Relaxed surfaces of ZrTaN2 (R-3m)

Miller indices refer to the conventional cell with roughly a = 3.2 Å, c = 15.6 Å. A slab's termination, or an adsorbate's site, needn't be the most stable one. Unless it was free, the lattice is the bulk crystal's, which may come from another functional.

A (10-14) slab (8 N, 4 Ta and 4 Zr atoms), relaxed in r2SCAN with the first 8 atoms held:
16
Lattice="3.1718 0 0 0 6.3378 0 0 0 21.8082" pbc="T T F"
N 1.586 4.806 9.742
N 1.586 1.52 9.825
Zr 0 3.163 9.783
Ta 0 6.332 9.783
N 0 0.056 11.984
Ta 1.586 1.582 12.025
Zr 1.586 4.75 12.025
N 0 3.107 12.066
N 0 3.257 7.407
N 0 6.255 7.431
Zr 1.586 1.576 7.625
Ta 1.586 4.756 7.706
Ta 0 3.157 14.102
Zr 0 -0.001 14.183
N 1.586 1.658 14.378
N 1.586 4.657 14.402

A (10-14) slab (8 N, 4 Ta and 4 Zr atoms), relaxed in r2SCAN with the first 8 atoms held:
16
Lattice="3.1718 0 0 0 6.3378 0 0 0 21.8082" pbc="T T F"
N 0 3.257 6.157
N 0 6.255 6.181
Zr 1.586 1.576 6.375
Ta 1.586 4.756 6.456
Zr 0 3.163 8.533
N 1.586 4.806 8.492
Ta 0 6.332 8.533
N 1.586 1.52 8.575
Zr 1.586 4.817 10.745
N 0 0.119 10.761
N 0 3.175 10.783
Ta 1.586 1.64 10.948
Ta 0 3.133 12.855
Zr 0 0.079 12.974
N 1.586 4.701 13.058
N 1.586 1.694 13.279

A (10-14) slab with H added as an adsorbate (1 H, 16 N, 8 Ta and 8 Zr atoms), relaxed in r2SCAN with the first 16 atoms held:
33
Lattice="-6.3436 0 0 -3.1718 -6.3378 0 0 0 21.8082" pbc="T T F"
N -6.344 -3.081 6.157
N -3.172 -3.081 6.157
N -6.344 -0.082 6.181
N -3.172 -0.082 6.181
Zr -7.93 -4.762 6.375
Zr -4.758 -4.762 6.375
Ta -4.758 -1.582 6.456
Ta -1.586 -1.582 6.456
Zr -6.344 -3.175 8.533
Zr -3.172 -3.175 8.533
N -4.758 -1.532 8.492
N -1.586 -1.532 8.492
Ta -6.344 -0.006 8.533
Ta -3.172 -0.006 8.533
N -7.93 -4.818 8.575
N -4.758 -4.818 8.575
N -3.172 -6.257 10.773
N -6.343 -6.208 10.771
N -6.343 -3.175 10.802
N -3.171 -3.151 10.764
Zr -4.742 -1.545 10.757
Zr -1.602 -1.545 10.757
Ta -7.971 -4.684 10.951
Ta -4.715 -4.684 10.952
Ta -6.345 -3.196 12.871
Zr -6.344 -6.27 12.979
Zr -3.172 -6.25 12.991
Ta -3.172 -3.206 13.033
N -4.786 -1.614 13.028
N -1.558 -1.614 13.028
N -7.91 -4.66 13.249
N -4.779 -4.659 13.25
H -3.174 -3.055 14.834

A (10-14) slab with H added as an adsorbate (1 H, 16 N, 8 Ta and 8 Zr atoms), relaxed in r2SCAN with the first 16 atoms held:
33
Lattice="-6.3436 0 0 -3.1718 -6.3378 0 0 0 21.8082" pbc="T T F"
N -6.344 -3.081 6.157
N -3.172 -3.081 6.157
N -6.344 -0.082 6.181
N -3.172 -0.082 6.181
Zr -7.93 -4.762 6.375
Zr -4.758 -4.762 6.375
Ta -4.758 -1.582 6.456
Ta -1.586 -1.582 6.456
Zr -6.344 -3.175 8.533
Zr -3.172 -3.175 8.533
N -4.758 -1.532 8.492
N -1.586 -1.532 8.492
Ta -6.344 -0.006 8.533
Ta -3.172 -0.006 8.533
N -7.93 -4.818 8.575
N -4.758 -4.818 8.575
N -6.344 -6.232 10.784
N -3.172 -6.238 10.751
N -6.344 -3.183 10.776
N -3.172 -3.143 10.783
Zr -4.776 -1.51 10.757
Zr -1.568 -1.51 10.757
Ta -7.957 -4.716 10.944
Ta -4.73 -4.716 10.944
Ta -6.344 -3.216 12.849
Ta -3.172 -3.238 12.855
Zr -6.344 -6.275 13.006
N -4.745 -1.659 13.027
N -1.599 -1.659 13.027
Zr -3.172 -6.295 13.214
N -7.922 -4.673 13.245
N -4.766 -4.673 13.245
H -6.344 -0.111 15.106

A (10-14) slab with S added as an adsorbate (16 N, 1 S, 8 Ta and 8 Zr atoms), relaxed in r2SCAN with the first 16 atoms held:
33
Lattice="-6.3436 0 0 -3.1718 -6.3378 0 0 0 21.8082" pbc="T T F"
N -6.344 -3.081 6.157
N -3.172 -3.081 6.157
N -6.344 -0.082 6.181
N -3.172 -0.082 6.181
Zr -7.93 -4.762 6.375
Zr -4.758 -4.762 6.375
Ta -4.758 -1.582 6.456
Ta -1.586 -1.582 6.456
Zr -6.344 -3.175 8.533
Zr -3.172 -3.175 8.533
N -4.758 -1.532 8.492
N -1.586 -1.532 8.492
Ta -6.344 -0.006 8.533
Ta -3.172 -0.006 8.533
N -7.93 -4.818 8.575
N -4.758 -4.818 8.575
N -6.343 -6.289 10.734
N -3.172 -6.218 10.775
N -3.172 -3.228 10.838
N -6.344 -3.124 10.791
Zr -1.611 -1.55 10.773
Zr -4.733 -1.55 10.773
Ta -7.858 -4.718 10.899
Ta -4.829 -4.718 10.899
Ta -6.344 -3.177 12.865
Zr -6.344 -6.278 12.966
Zr -3.172 -6.202 12.967
N -4.759 -1.61 13.032
N -1.585 -1.61 13.032
N -7.97 -4.581 13.099
N -4.718 -4.582 13.098
Ta -3.172 -3.068 13.509
S -3.172 -3.015 15.687

A (10-14) slab with S added as an adsorbate (16 N, 1 S, 8 Ta and 8 Zr atoms), relaxed in r2SCAN with the first 16 atoms held:
33
Lattice="-6.3436 0 0 -3.1718 -6.3378 0 0 0 21.8082" pbc="T T F"
N -6.344 -3.081 6.157
N -3.172 -3.081 6.157
N -6.344 -0.082 6.181
N -3.172 -0.082 6.181
Zr -7.93 -4.762 6.375
Zr -4.758 -4.762 6.375
Ta -4.758 -1.582 6.456
Ta -1.586 -1.582 6.456
Zr -6.344 -3.175 8.533
Zr -3.172 -3.175 8.533
N -4.758 -1.532 8.492
N -1.586 -1.532 8.492
Ta -6.344 -0.006 8.533
Ta -3.172 -0.006 8.533
N -7.93 -4.818 8.575
N -4.758 -4.818 8.575
Ta -4.777 -4.84 10.717
Zr -1.59 -1.484 10.697
N -6.327 -3.176 10.8
N -3.183 -3.2 10.803
Zr -4.752 -1.532 10.783
N -6.38 -6.264 10.876
N -3.138 -6.244 10.866
Ta -7.915 -4.716 11.011
N -4.757 -4.619 12.814
Ta -6.494 -3.279 12.852
Ta -3.029 -3.279 12.852
N -1.59 -1.723 12.911
N -4.758 -1.637 13.004
Zr -6.318 -6.332 13.28
Zr -3.209 -6.336 13.275
N -7.936 -4.804 13.344
S -4.758 -6.28 15.271

A (10-14) slab (16 N, 8 Ta and 8 Zr atoms), relaxed in r2SCAN with the first 16 atoms held:
32
Lattice="-6.3436 0 0 -3.1718 -6.3378 0 0 0 21.8082" pbc="T T F"
N -6.344 -3.081 6.157
N -3.172 -3.081 6.157
N -6.344 -0.082 6.181
N -3.172 -0.082 6.181
Zr -7.93 -4.762 6.375
Zr -4.758 -4.762 6.375
Ta -4.758 -1.582 6.456
Ta -1.586 -1.582 6.456
Zr -6.344 -3.175 8.533
Zr -3.172 -3.175 8.533
N -4.758 -1.532 8.492
N -1.586 -1.532 8.492
Ta -6.344 -0.006 8.533
Ta -3.172 -0.006 8.533
N -7.93 -4.818 8.575
N -4.758 -4.818 8.575
N -6.338 -6.228 10.751
N -3.176 -6.228 10.75
N -6.35 -3.174 10.779
N -3.164 -3.174 10.78
Zr -4.758 -1.53 10.766
Zr -1.586 -1.527 10.761
Ta -7.929 -4.72 10.941
Ta -4.757 -4.701 10.942
Ta -6.339 -3.196 12.853
Ta -3.179 -3.195 12.855
Zr -6.348 -6.279 12.965
Zr -3.168 -6.278 12.964
N -4.759 -1.651 13.108
N -1.585 -1.647 13.083
N -4.758 -4.656 13.269
N -7.931 -4.639 13.265
